Relaxed structures from a DFT study of Ru on Ta's site at the 1/2⟨111⟩ screw dislocation in Ta (Im-3m)

They can include metastable forms and reference structures, such as a clean host or a free molecule. Learned potentials proposed many of the starting structures, and made any amorphous part.

The defect in the dipole's cell (RuTa404), relaxed in PBEsol with the first 222 atoms held:
405
Lattice="20.1175 -20.9409 1.3583 20.1175 20.9409 -1.3583 0 0 8.5265" pbc="T T T"
Ta 11.43 10.471 -0.601
Ta 15.443 8.143 -0.408
Ta 23.479 8.151 -0.363
Ta 23.48 12.792 -0.355
Ta 19.458 5.823 -0.274
Ta 19.456 10.471 -0.34
Ta 19.476 1.164 -0.065
Ta 6.075 5.815 -0.018
Ta 15.485 -1.178 0.117
Ta 10.098 3.543 0.249
Ta 4.705 -1.177 0.336
Ta 10.095 8.146 0.263
Ta 11.452 -3.509 0.509
Ta 14.115 5.815 0.529
Ta 14.104 10.471 0.475
Ta 26.17 12.791 0.496
Ta 11.443 -8.153 0.598
Ta 18.118 8.146 0.607
Ta 22.138 10.472 0.596
Ta 8.746 1.156 0.714
Ta 4.737 3.485 0.741
Ta 22.137 5.828 0.661
Ta 22.138 15.115 0.682
Ta 18.129 3.491 0.756
Ta 7.401 -5.836 0.891
Ta 14.124 1.143 0.868
Ta 18.154 -1.172 1.024
Ta 22.176 -3.49 1.143
Ta 8.749 5.826 1.104
Ta 18.168 -5.827 1.238
Ta 3.366 -3.504 1.169
Ta 7.351 -1.213 1.179
Ta 22.187 -12.796 1.279
Ta 22.187 -8.145 1.292
Ta 14.141 -3.52 1.258
Ta 26.201 -10.47 1.424
Ta 14.135 -8.151 1.41
Ta 12.771 8.145 1.365
Ta 12.771 3.489 1.484
Ta 16.779 10.472 1.513
Ta 24.824 10.471 1.48
Ta 10.095 -5.832 1.634
Ta 10.096 -1.192 1.639
Ta 16.785 5.818 1.579
Ta 20.797 8.15 1.568
Ta 20.796 12.794 1.581
Ta 24.825 15.109 1.56
Ta 20.803 3.499 1.711
Ta 16.803 1.158 1.829
Ta 7.421 3.49 1.853
Ta 6.049 -3.521 2.023
Ta 20.829 -1.164 1.964
Ta 16.823 -3.507 2.117
Ta 12.84 -1.213 2.105
Ta 20.849 -10.471 2.239
Ta 20.847 -5.822 2.173
Ta 11.442 5.825 2.249
Ta 11.43 10.471 2.241
Ta 24.862 -12.799 2.291
Ta 16.826 -8.151 2.261
Ta 24.862 -8.143 2.306
Ta 12.789 -5.837 2.379
Ta 6.066 1.143 2.444
Ta 15.443 8.143 2.435
Ta 28.875 -10.47 2.5
Ta 23.479 8.151 2.48
Ta 19.456 10.471 2.502
Ta 23.48 12.792 2.488
Ta 11.444 1.152 2.59
Ta 15.453 3.483 2.594
Ta 19.458 5.823 2.568
Ta 8.746 -8.153 2.663
Ta 8.739 -3.509 2.764
Ta 19.476 1.164 2.777
Ta 6.075 5.815 2.825
Ta 19.502 -3.498 3.03
Ta 15.485 -1.178 2.959
Ta 23.519 -15.124 3.134
Ta 10.098 3.543 3.091
Ta 10.095 8.146 3.105
Ta 23.526 -10.471 3.228
Ta 19.508 -8.149 3.173
Ta 15.482 -5.833 3.197
Ta 23.52 -5.817 3.162
Ta 4.705 -1.177 3.178
Ta 14.104 10.471 3.317
Ta 26.17 12.791 3.339
Ta 27.534 -12.796 3.361
Ta 11.443 -8.153 3.44
Ta 11.452 -3.509 3.352
Ta 14.115 5.815 3.371
Ta 18.118 8.146 3.449
Ta 22.138 10.472 3.438
Ta 22.137 5.828 3.503
Ta 22.138 15.115 3.524
Ta 8.746 1.156 3.556
Ta 4.737 3.485 3.583
Ta 18.129 3.491 3.598
Ta 7.401 -5.836 3.733
Ta 14.124 1.143 3.71
Ta 18.154 -1.172 3.866
Ta 8.749 5.826 3.946
Ta 3.366 -3.504 4.011
Ta 22.176 -3.49 3.985
Ta 7.351 -1.213 4.021
Ta 22.187 -12.796 4.121
Ta 22.187 -8.145 4.134
Ta 18.168 -5.827 4.08
Ta 14.141 -3.52 4.1
Ta 12.771 8.145 4.207
Ta 26.201 -10.47 4.266
Ta 14.135 -8.151 4.252
Ta 12.771 3.489 4.326
Ta 24.824 10.471 4.322
Ta 16.785 5.818 4.422
Ta 20.797 8.15 4.41
Ta 16.779 10.472 4.355
Ta 20.796 12.794 4.423
Ta 24.825 15.109 4.402
Ta 10.095 -5.832 4.476
Ta 10.096 -1.192 4.481
Ta 20.803 3.499 4.553
Ta 16.803 1.158 4.671
Ta 7.421 3.49 4.695
Ta 20.829 -1.164 4.806
Ta 6.049 -3.521 4.865
Ta 12.84 -1.213 4.947
Ta 20.846 -5.822 5.015
Ta 16.823 -3.507 4.959
Ta 24.862 -12.799 5.134
Ta 20.849 -10.471 5.081
Ta 16.826 -8.151 5.103
Ta 24.862 -8.143 5.149
Ta 11.441 5.825 5.091
Ta 11.43 10.471 5.083
Ta 12.789 -5.837 5.221
Ta 28.875 -10.47 5.342
Ta 6.066 1.143 5.286
Ta 15.443 8.143 5.277
Ta 23.479 8.151 5.322
Ta 19.456 10.471 5.344
Ta 23.48 12.792 5.33
Ta 11.444 1.152 5.432
Ta 15.453 3.483 5.436
Ta 19.458 5.823 5.41
Ta 8.746 -8.153 5.505
Ta 8.739 -3.509 5.606
Ta 19.476 1.164 5.619
Ta 6.075 5.815 5.667
Ta 15.485 -1.178 5.801
Ta 19.502 -3.498 5.872
Ta 10.098 3.543 5.934
Ta 10.094 8.146 5.947
Ta 23.519 -15.124 5.976
Ta 19.508 -8.149 6.015
Ta 15.482 -5.833 6.039
Ta 23.52 -5.817 6.004
Ta 4.705 -1.177 6.02
Ta 23.526 -10.471 6.07
Ta 27.534 -12.796 6.204
Ta 11.452 -3.509 6.194
Ta 14.115 5.815 6.213
Ta 14.104 10.471 6.159
Ta 26.17 12.791 6.181
Ta 11.443 -8.153 6.282
Ta 22.137 5.828 6.345
Ta 18.118 8.146 6.291
Ta 22.138 10.472 6.28
Ta 8.746 1.156 6.398
Ta 4.736 3.485 6.425
Ta 18.129 3.491 6.441
Ta 22.138 15.115 6.365
Ta 7.401 -5.836 6.575
Ta 14.124 1.143 6.553
Ta 18.154 -1.172 6.708
Ta 22.176 -3.49 6.827
Ta 8.749 5.826 6.788
Ta 18.168 -5.827 6.922
Ta 3.366 -3.504 6.854
Ta 14.141 -3.52 6.942
Ta 7.351 -1.213 6.863
Ta 22.187 -12.796 6.963
Ta 22.187 -8.145 6.976
Ta 12.771 8.145 7.049
Ta 26.201 -10.47 7.108
Ta 14.135 -8.151 7.094
Ta 12.771 3.489 7.168
Ta 16.779 10.472 7.197
Ta 24.824 10.471 7.163
Ta 24.825 15.109 7.244
Ta 10.095 -5.832 7.318
Ta 10.096 -1.192 7.323
Ta 16.785 5.818 7.263
Ta 20.797 8.15 7.252
Ta 20.796 12.794 7.264
Ta 20.803 3.499 7.395
Ta 16.803 1.158 7.513
Ta 7.421 3.49 7.536
Ta 20.829 -1.164 7.649
Ta 6.049 -3.521 7.707
Ta 16.823 -3.507 7.802
Ta 12.839 -1.213 7.789
Ta 20.849 -10.471 7.924
Ta 16.826 -8.151 7.946
Ta 20.847 -5.822 7.858
Ta 11.442 5.825 7.933
Ta 24.862 -12.799 7.976
Ta 24.862 -8.143 7.991
Ta 12.789 -5.837 8.063
Ta 6.066 1.143 8.128
Ta 28.875 -10.47 8.185
Ta 8.746 -8.153 8.347
Ta 11.444 1.152 8.274
Ta 15.453 3.483 8.277
Ta 8.739 -3.509 8.448
Ta 19.502 -3.498 8.715
Ta 23.519 -15.124 8.819
Ta 23.52 -5.817 8.846
Ta 23.526 -10.471 8.913
Ta 19.508 -8.149 8.858
Ta 15.482 -5.833 8.882
Ta 27.534 -12.796 9.046
Ta 20.802 17.445 -1.094
Ta 27.517 10.47 -0.533
Ta 15.441 12.802 -0.39
Ta 23.487 3.506 -0.219
Ta 19.459 15.123 -0.245
Ta 34.221 3.48 -0.107
Ta 19.473 19.78 -0.007
Ta 30.308 1.217 0.216
Ta 30.214 5.828 0.25
Ta 27.547 -3.479 0.416
Ta 36.907 -1.152 0.414
Ta 27.536 -8.141 0.534
Ta 26.172 8.149 0.486
Ta 26.175 3.515 0.636
Ta 18.118 12.798 0.621
Ru 32.99 1.235 0.719
Ta 31.557 -5.813 0.799
Ta 18.124 17.455 0.803
Ta 22.155 1.172 0.875
Ta 26.196 -1.137 1.029
Ta 32.903 5.822 1.004
Ta 18.158 -15.119 1.218
Ta 35.567 -3.478 1.173
Ta 31.63 -1.08 1.229
Ta 18.167 -10.473 1.304
Ta 28.866 8.152 1.294
Ta 14.134 -12.794 1.4
Ta 26.196 -5.81 1.37
Ta 28.878 3.501 1.369
Ta 12.77 12.8 1.381
Ta 3.384 1.161 1.488
Ta 35.545 1.169 1.545
Ta 24.827 5.831 1.54
Ta 10.096 -10.472 1.626
Ta 30.212 -8.14 1.637
Ta 30.23 -3.512 1.642
Ta 16.786 15.124 1.613
Ta 20.801 17.445 1.747
Ta 24.824 1.177 1.779
Ta 20.824 -19.777 1.907
Ta 34.23 -5.809 1.924
Ta 31.593 3.489 1.942
Ta 16.8 -17.449 2.088
Ta 20.84 -15.123 2.147
Ta 24.86 -3.479 2.146
Ta 28.887 -1.139 2.146
Ta 31.559 8.15 2.073
Ta 16.822 -12.796 2.255
Ta 2.033 -1.17 2.281
Ta 34.257 -1.154 2.332
Ta 27.517 10.47 2.31
Ta 12.79 -10.473 2.429
Ta 27.522 5.833 2.354
Ta 28.87 -5.813 2.491
Ta 38.256 1.173 2.456
Ta 15.442 12.799 2.452
Ta 27.46 1.213 2.642
Ta 23.484 3.507 2.622
Ta 19.46 15.121 2.597
Ta 34.262 3.527 2.732
Ta 19.473 19.78 2.833
Ta 32.886 -3.476 2.904
Ta 23.505 -1.159 2.912
Ta 19.493 -17.447 2.993
Ta 30.199 1.195 3.074
Ta 30.215 5.824 3.088
Ta 15.476 -15.117 3.176
Ta 19.507 -12.797 3.161
Ta 15.48 -10.473 3.261
Ta 27.542 -3.482 3.253
Ta 36.911 -1.152 3.255
Ta 26.171 8.15 3.327
Ta 27.535 -8.141 3.376
Ta 32.937 1.202 3.503
Ta 26.166 3.52 3.48
Ta 18.118 12.798 3.464
Ta 31.556 -5.822 3.639
Ta 18.128 17.454 3.647
Ta 22.153 1.172 3.718
Ta 32.901 5.826 3.844
Ta 22.172 -17.451 3.943
Ta 26.184 -1.144 3.873
Ta 35.571 -3.487 4.023
Ta 18.16 -15.121 4.06
Ta 18.166 -10.473 4.146
Ta 31.564 -1.137 4.063
Ta 28.865 8.152 4.137
Ta 14.134 -12.798 4.244
Ta 26.192 -5.814 4.21
Ta 28.856 3.512 4.218
Ta 12.77 12.798 4.224
Ta 3.383 1.16 4.33
Ta 35.577 1.176 4.394
Ta 24.824 5.832 4.382
Ta 10.094 -10.47 4.467
Ta 30.21 -8.145 4.478
Ta 30.21 -3.54 4.487
Ta 16.785 15.129 4.455
Ta 24.823 1.178 4.624
Ta 20.8 17.445 4.591
Ta 20.824 -19.777 4.749
Ta 34.228 -5.815 4.764
Ta 31.57 3.494 4.797
Ta 16.812 -17.446 4.93
Ta 31.561 8.151 4.911
Ta 20.841 -15.122 4.989
Ta 24.855 -3.482 4.989
Ta 28.86 -1.153 4.994
Ta 16.824 -12.793 5.099
Ta 2.034 -1.171 5.124
Ta 34.23 -1.132 5.161
Ta 27.516 5.836 5.198
Ta 27.517 10.47 5.151
Ta 12.789 -10.474 5.271
Ta 28.864 -5.823 5.333
Ta 38.267 1.172 5.301
Ta 15.442 12.801 5.295
Ta 19.459 15.121 5.439
Ta 27.469 1.214 5.482
Ta 23.481 3.507 5.466
Ta 34.243 3.502 5.571
Ta 32.888 -3.488 5.743
Ta 19.469 19.782 5.676
Ta 19.497 -17.445 5.836
Ta 23.504 -1.157 5.756
Ta 30.226 1.188 5.909
Ta 30.208 5.836 5.928
Ta 15.478 -15.112 6.024
Ta 19.508 -12.794 6.003
Ta 15.481 -10.471 6.103
Ta 27.534 -3.486 6.098
Ta 36.909 -1.156 6.1
Ta 27.535 -8.143 6.218
Ta 26.17 8.151 6.17
Ta 26.166 3.519 6.323
Ta 18.118 12.798 6.305
Ta 31.557 -5.824 6.481
Ta 32.934 1.204 6.463
Ta 18.126 17.454 6.486
Ta 22.155 1.172 6.56
Ta 26.192 -1.139 6.717
Ta 32.905 5.825 6.689
Ta 22.174 -17.45 6.786
Ta 18.163 -15.116 6.902
Ta 35.564 -3.475 6.861
Ta 31.556 -1.166 6.897
Ta 18.166 -10.473 6.989
Ta 28.863 8.155 6.979
Ta 14.134 -12.794 7.086
Ta 26.191 -5.812 7.054
Ta 28.865 3.504 7.057
Ta 12.77 12.801 7.066
Ta 3.383 1.16 7.172
Ta 35.607 1.181 7.234
Ta 24.826 5.831 7.226
Ta 10.095 -10.47 7.31
Ta 30.212 -8.143 7.322
Ta 30.205 -3.548 7.326
Ta 16.785 15.129 7.298
Ta 24.834 1.178 7.466
Ta 20.827 -19.776 7.59
Ta 34.229 -5.808 7.609
Ta 31.564 3.53 7.627
Ta 16.809 -17.439 7.772
Ta 20.841 -15.122 7.833
Ta 24.859 -3.478 7.832
Ta 28.886 -1.137 7.843
Ta 31.559 8.147 7.756
Ta 16.822 -12.796 7.939
Ta 2.032 -1.171 7.966
Ta 34.236 -1.109 8.016
Ta 27.521 5.835 8.038
Ta 12.789 -10.474 8.114
Ta 38.261 1.172 8.149
Ta 28.864 -5.822 8.178
Ta 27.503 1.217 8.326
Ta 32.889 -3.464 8.592
Ta 23.509 -1.156 8.596
Ta 19.492 -17.445 8.678
Ta 19.506 -12.796 8.845
Ta 15.472 -15.121 8.868
Ta 15.481 -10.473 8.945
Ta 22.171 -17.451 9.628

The defect in the dipole's cell (RuTa404), relaxed in PBEsol with the first 222 atoms held:
405
Lattice="20.1175 -20.9409 1.3583 20.1175 20.9409 -1.3583 0 0 8.5265" pbc="T T T"
Ta 20.804 17.443 -1.094
Ta 11.43 10.471 -0.601
Ta 15.443 8.143 -0.408
Ta 23.48 12.792 -0.355
Ta 19.458 5.823 -0.274
Ta 19.456 10.471 -0.34
Ta 19.46 15.12 -0.248
Ta 6.075 5.815 -0.018
Ta 15.485 -1.178 0.117
Ta 10.098 3.543 0.249
Ta 4.705 -1.177 0.336
Ta 10.095 8.146 0.263
Ta 11.452 -3.509 0.509
Ta 14.115 5.815 0.529
Ta 14.104 10.471 0.475
Ta 26.17 12.791 0.496
Ta 11.443 -8.153 0.598
Ta 18.118 8.146 0.607
Ta 22.138 10.472 0.596
Ta 18.118 12.797 0.62
Ta 8.746 1.156 0.714
Ta 4.737 3.485 0.741
Ta 22.138 15.115 0.682
Ta 18.129 3.491 0.756
Ta 7.401 -5.836 0.891
Ta 14.124 1.143 0.868
Ta 18.154 -1.172 1.024
Ta 8.749 5.826 1.104
Ta 18.168 -5.827 1.238
Ta 3.366 -3.504 1.169
Ta 7.351 -1.213 1.179
Ta 22.187 -12.796 1.279
Ta 18.167 -10.471 1.303
Ta 22.187 -8.145 1.292
Ta 14.141 -3.52 1.258
Ta 26.201 -10.47 1.424
Ta 14.135 -8.151 1.41
Ta 12.771 8.145 1.365
Ta 3.385 1.16 1.489
Ta 12.771 3.489 1.484
Ta 16.779 10.472 1.513
Ta 10.095 -5.832 1.634
Ta 10.096 -1.192 1.639
Ta 16.785 5.818 1.579
Ta 20.797 8.15 1.568
Ta 20.796 12.794 1.581
Ta 24.825 15.109 1.56
Ta 20.804 17.443 1.748
Ta 16.803 1.158 1.829
Ta 7.421 3.49 1.853
Ta 6.049 -3.521 2.023
Ta 20.845 -15.119 2.147
Ta 16.823 -3.507 2.117
Ta 12.84 -1.213 2.105
Ta 20.849 -10.471 2.239
Ta 20.847 -5.822 2.173
Ta 11.442 5.825 2.249
Ta 11.43 10.471 2.241
Ta 24.862 -12.799 2.291
Ta 16.826 -8.151 2.261
Ta 2.035 -1.172 2.281
Ta 12.789 -5.837 2.379
Ta 6.066 1.143 2.444
Ta 15.443 8.143 2.435
Ta 28.875 -10.47 2.5
Ta 19.456 10.471 2.502
Ta 23.48 12.792 2.488
Ta 11.444 1.152 2.59
Ta 15.453 3.483 2.594
Ta 19.458 5.823 2.568
Ta 19.46 15.12 2.594
Ta 8.746 -8.153 2.663
Ta 8.739 -3.509 2.764
Ta 6.075 5.815 2.825
Ta 19.502 -3.498 3.03
Ta 15.485 -1.178 2.959
Ta 23.519 -15.124 3.134
Ta 10.098 3.543 3.091
Ta 10.095 8.146 3.105
Ta 19.509 -12.793 3.16
Ta 23.526 -10.471 3.228
Ta 19.508 -8.149 3.173
Ta 15.482 -5.833 3.197
Ta 4.705 -1.177 3.178
Ta 14.104 10.471 3.317
Ta 26.17 12.791 3.339
Ta 27.534 -12.796 3.361
Ta 11.443 -8.153 3.44
Ta 11.452 -3.509 3.352
Ta 14.115 5.815 3.371
Ta 18.118 8.146 3.449
Ta 22.138 10.472 3.438
Ta 18.118 12.796 3.462
Ta 22.138 15.115 3.524
Ta 8.746 1.156 3.556
Ta 4.737 3.485 3.583
Ta 18.129 3.491 3.598
Ta 7.401 -5.836 3.733
Ta 14.124 1.143 3.71
Ta 22.175 -17.45 3.944
Ta 18.154 -1.172 3.866
Ta 8.749 5.826 3.946
Ta 3.366 -3.504 4.011
Ta 7.351 -1.213 4.021
Ta 22.187 -12.796 4.121
Ta 18.167 -10.471 4.145
Ta 22.187 -8.145 4.134
Ta 18.168 -5.827 4.08
Ta 14.141 -3.52 4.1
Ta 12.771 8.145 4.207
Ta 26.201 -10.47 4.266
Ta 14.135 -8.151 4.252
Ta 3.385 1.16 4.331
Ta 12.771 3.489 4.326
Ta 16.785 5.818 4.422
Ta 20.797 8.15 4.41
Ta 16.779 10.472 4.355
Ta 20.796 12.794 4.423
Ta 24.825 15.109 4.402
Ta 10.095 -5.832 4.476
Ta 10.096 -1.192 4.481
Ta 20.804 17.443 4.59
Ta 16.803 1.158 4.671
Ta 7.421 3.49 4.695
Ta 6.049 -3.521 4.865
Ta 12.84 -1.213 4.947
Ta 20.845 -15.119 4.989
Ta 20.846 -5.822 5.015
Ta 16.823 -3.507 4.959
Ta 24.862 -12.799 5.134
Ta 20.849 -10.471 5.081
Ta 16.826 -8.151 5.103
Ta 2.035 -1.172 5.123
Ta 11.441 5.825 5.091
Ta 11.43 10.471 5.083
Ta 12.789 -5.837 5.221
Ta 28.875 -10.47 5.342
Ta 6.066 1.143 5.286
Ta 15.443 8.143 5.277
Ta 19.456 10.471 5.344
Ta 23.48 12.792 5.33
Ta 11.444 1.152 5.432
Ta 15.453 3.483 5.436
Ta 19.458 5.823 5.41
Ta 19.46 15.12 5.436
Ta 8.746 -8.153 5.505
Ta 8.739 -3.509 5.606
Ta 6.075 5.815 5.667
Ta 15.485 -1.178 5.801
Ta 19.502 -3.498 5.872
Ta 10.098 3.543 5.934
Ta 10.094 8.146 5.947
Ta 23.519 -15.124 5.976
Ta 19.509 -12.793 6.002
Ta 19.508 -8.149 6.015
Ta 15.482 -5.833 6.039
Ta 4.705 -1.177 6.02
Ta 23.526 -10.471 6.07
Ta 27.534 -12.796 6.204
Ta 11.452 -3.509 6.194
Ta 14.115 5.815 6.213
Ta 14.104 10.471 6.159
Ta 26.17 12.791 6.181
Ta 11.443 -8.153 6.282
Ta 18.118 8.146 6.291
Ta 22.138 10.472 6.28
Ta 18.118 12.796 6.304
Ta 8.746 1.156 6.398
Ta 4.736 3.485 6.425
Ta 18.129 3.491 6.441
Ta 22.138 15.115 6.365
Ta 7.401 -5.836 6.575
Ta 14.124 1.143 6.553
Ta 18.154 -1.172 6.708
Ta 22.175 -17.45 6.786
Ta 8.749 5.826 6.788
Ta 18.168 -5.827 6.922
Ta 3.366 -3.504 6.854
Ta 14.141 -3.52 6.942
Ta 7.351 -1.213 6.863
Ta 22.187 -12.796 6.963
Ta 18.167 -10.471 6.987
Ta 22.187 -8.145 6.976
Ta 12.771 8.145 7.049
Ta 26.201 -10.47 7.108
Ta 14.135 -8.151 7.094
Ta 3.385 1.16 7.173
Ta 12.771 3.489 7.168
Ta 16.779 10.472 7.197
Ta 24.825 15.109 7.244
Ta 10.095 -5.832 7.318
Ta 10.096 -1.192 7.323
Ta 16.785 5.818 7.263
Ta 20.797 8.15 7.252
Ta 20.796 12.794 7.264
Ta 16.803 1.158 7.513
Ta 7.421 3.49 7.536
Ta 6.049 -3.521 7.707
Ta 20.845 -15.119 7.831
Ta 16.823 -3.507 7.802
Ta 12.839 -1.213 7.789
Ta 20.849 -10.471 7.924
Ta 16.826 -8.151 7.946
Ta 20.847 -5.822 7.858
Ta 11.442 5.825 7.933
Ta 24.862 -12.799 7.976
Ta 2.035 -1.172 7.965
Ta 12.789 -5.837 8.063
Ta 6.066 1.143 8.128
Ta 28.875 -10.47 8.185
Ta 8.746 -8.153 8.347
Ta 11.444 1.152 8.274
Ta 15.453 3.483 8.277
Ta 8.739 -3.509 8.448
Ta 19.502 -3.498 8.715
Ta 23.519 -15.124 8.819
Ta 19.508 -12.793 8.845
Ta 23.526 -10.471 8.913
Ta 19.508 -8.149 8.858
Ta 15.482 -5.833 8.882
Ta 27.534 -12.796 9.046
Ta 22.175 -17.45 9.629
Ta 27.518 10.469 -0.533
Ta 23.483 8.148 -0.364
Ta 15.442 12.801 -0.394
Ta 23.491 3.505 -0.22
Ta 19.478 1.165 -0.065
Ta 34.229 3.503 -0.113
Ta 19.474 19.779 -0.008
Ru 30.204 1.244 0.267
Ta 30.211 5.819 0.265
Ta 27.543 -3.481 0.406
Ta 36.909 -1.155 0.412
Ta 27.536 -8.141 0.534
Ta 26.174 8.147 0.484
Ta 26.194 3.502 0.631
Ta 32.867 1.217 0.724
Ta 22.142 5.825 0.66
Ta 31.556 -5.821 0.795
Ta 18.125 17.456 0.796
Ta 22.159 1.173 0.873
Ta 26.204 -1.134 1.02
Ta 32.901 5.83 1.016
Ta 22.18 -3.487 1.143
Ta 18.162 -15.117 1.218
Ta 35.56 -3.478 1.161
Ta 31.536 -1.139 1.17
Ta 28.863 8.149 1.299
Ta 14.132 -12.794 1.407
Ta 26.192 -5.811 1.366
Ta 28.892 3.487 1.359
Ta 12.77 12.798 1.379
Ta 24.83 5.829 1.538
Ta 24.826 10.469 1.478
Ta 10.094 -10.472 1.628
Ta 30.211 -8.143 1.636
Ta 30.212 -3.527 1.65
Ta 35.581 1.182 1.56
Ta 16.786 15.126 1.607
Ta 20.807 3.499 1.71
Ta 24.828 1.177 1.775
Ta 20.827 -19.777 1.908
Ta 34.23 -5.813 1.917
Ta 20.833 -1.163 1.963
Ta 31.571 3.528 2.013
Ta 16.814 -17.439 2.09
Ta 24.859 -3.479 2.145
Ta 31.559 8.148 2.082
Ta 28.852 -1.148 2.154
Ta 16.823 -12.795 2.255
Ta 24.863 -8.141 2.307
Ta 34.222 -1.133 2.293
Ta 27.524 5.821 2.348
Ta 27.517 10.47 2.31
Ta 12.788 -10.473 2.432
Ta 15.443 12.8 2.449
Ta 28.865 -5.819 2.491
Ta 38.264 1.173 2.461
Ta 23.482 8.149 2.477
Ta 27.452 1.212 2.639
Ta 23.488 3.506 2.621
Ta 34.251 3.515 2.724
Ta 19.479 1.164 2.777
Ta 19.476 19.777 2.833
Ta 32.883 -3.485 2.892
Ta 23.509 -1.155 2.912
Ta 19.498 -17.443 2.994
Ta 30.22 1.198 3.031
Ta 30.208 5.827 3.111
Ta 15.477 -15.113 3.185
Ta 23.521 -5.816 3.161
Ta 36.913 -1.154 3.249
Ta 15.48 -10.473 3.263
Ta 27.537 -3.484 3.257
Ta 26.173 8.147 3.326
Ta 27.535 -8.142 3.376
Ta 26.171 3.52 3.477
Ta 22.14 5.826 3.5
Ta 31.556 -5.82 3.636
Ta 32.948 1.215 3.561
Ta 18.128 17.452 3.64
Ta 22.152 1.174 3.718
Ta 26.189 -1.139 3.87
Ta 32.904 5.835 3.866
Ta 22.179 -3.488 3.984
Ta 35.568 -3.481 4.001
Ta 31.544 -1.138 4.012
Ta 18.165 -15.116 4.06
Ta 28.865 8.152 4.139
Ta 14.136 -12.791 4.25
Ta 26.193 -5.811 4.21
Ta 28.866 3.497 4.207
Ta 12.77 12.798 4.221
Ta 24.826 10.469 4.32
Ta 35.601 1.179 4.407
Ta 24.824 5.831 4.382
Ta 16.786 15.126 4.45
Ta 10.094 -10.473 4.47
Ta 30.211 -8.143 4.478
Ta 30.208 -3.535 4.492
Ta 24.821 1.18 4.622
Ta 20.803 3.5 4.553
Ta 20.827 -19.778 4.75
Ta 34.23 -5.812 4.76
Ta 20.829 -1.164 4.806
Ta 31.556 3.495 4.847
Ta 16.823 -17.436 4.933
Ta 31.559 8.152 4.925
Ta 24.854 -3.479 4.987
Ta 28.878 -1.132 4.999
Ta 16.825 -12.791 5.098
Ta 24.863 -8.142 5.149
Ta 34.233 -1.141 5.14
Ta 27.519 5.835 5.19
Ta 27.517 10.471 5.152
Ta 12.789 -10.471 5.274
Ta 28.865 -5.819 5.334
Ta 38.271 1.173 5.301
Ta 23.481 8.151 5.319
Ta 15.442 12.8 5.291
Ta 27.475 1.213 5.48
Ta 23.482 3.507 5.464
Ta 19.479 1.164 5.62
Ta 34.253 3.521 5.566
Ta 32.884 -3.487 5.728
Ta 19.472 19.778 5.676
Ta 19.502 -17.442 5.836
Ta 23.51 -1.153 5.756
Ta 30.215 5.827 5.947
Ta 15.481 -15.11 6.027
Ta 23.521 -5.816 6.004
Ta 30.2 1.198 6.019
Ta 15.48 -10.472 6.106
Ta 27.537 -3.484 6.093
Ta 36.914 -1.157 6.094
Ta 27.535 -8.143 6.218
Ta 26.171 8.15 6.168
Ta 26.172 3.513 6.319
Ta 22.14 5.827 6.344
Ta 32.97 1.212 6.4
Ta 31.556 -5.82 6.48
Ta 18.127 17.453 6.481
Ta 22.158 1.174 6.558
Ta 26.198 -1.134 6.716
Ta 32.898 5.82 6.707
Ta 22.181 -3.486 6.827
Ta 35.563 -3.481 6.844
Ta 18.165 -15.116 6.904
Ta 31.567 -1.155 6.856
Ta 28.851 3.526 7.041
Ta 28.863 8.148 6.981
Ta 14.132 -12.795 7.092
Ta 26.192 -5.813 7.053
Ta 12.77 12.8 7.063
Ta 24.828 5.828 7.223
Ta 24.826 10.469 7.162
Ta 10.094 -10.473 7.314
Ta 30.212 -8.143 7.32
Ta 30.204 -3.528 7.334
Ta 35.594 1.175 7.253
Ta 16.785 15.128 7.291
Ta 20.807 3.498 7.395
Ta 24.839 1.182 7.468
Ta 20.827 -19.778 7.593
Ta 34.23 -5.812 7.603
Ta 20.831 -1.162 7.648
Ta 31.527 3.485 7.696
Ta 16.816 -17.437 7.775
Ta 24.861 -3.478 7.828
Ta 28.883 -1.138 7.84
Ta 31.56 8.149 7.764
Ta 16.823 -12.793 7.94
Ta 24.863 -8.141 7.991
Ta 34.216 -1.135 7.99
Ta 27.521 5.83 8.04
Ta 12.789 -10.471 8.116
Ta 38.263 1.172 8.146
Ta 28.866 -5.82 8.176
Ta 27.55 1.214 8.317
Ta 32.877 -3.482 8.58
Ta 23.512 -1.154 8.594
Ta 19.498 -17.443 8.679
Ta 23.522 -5.814 8.846
Ta 15.475 -15.113 8.871
Ta 15.48 -10.472 8.947
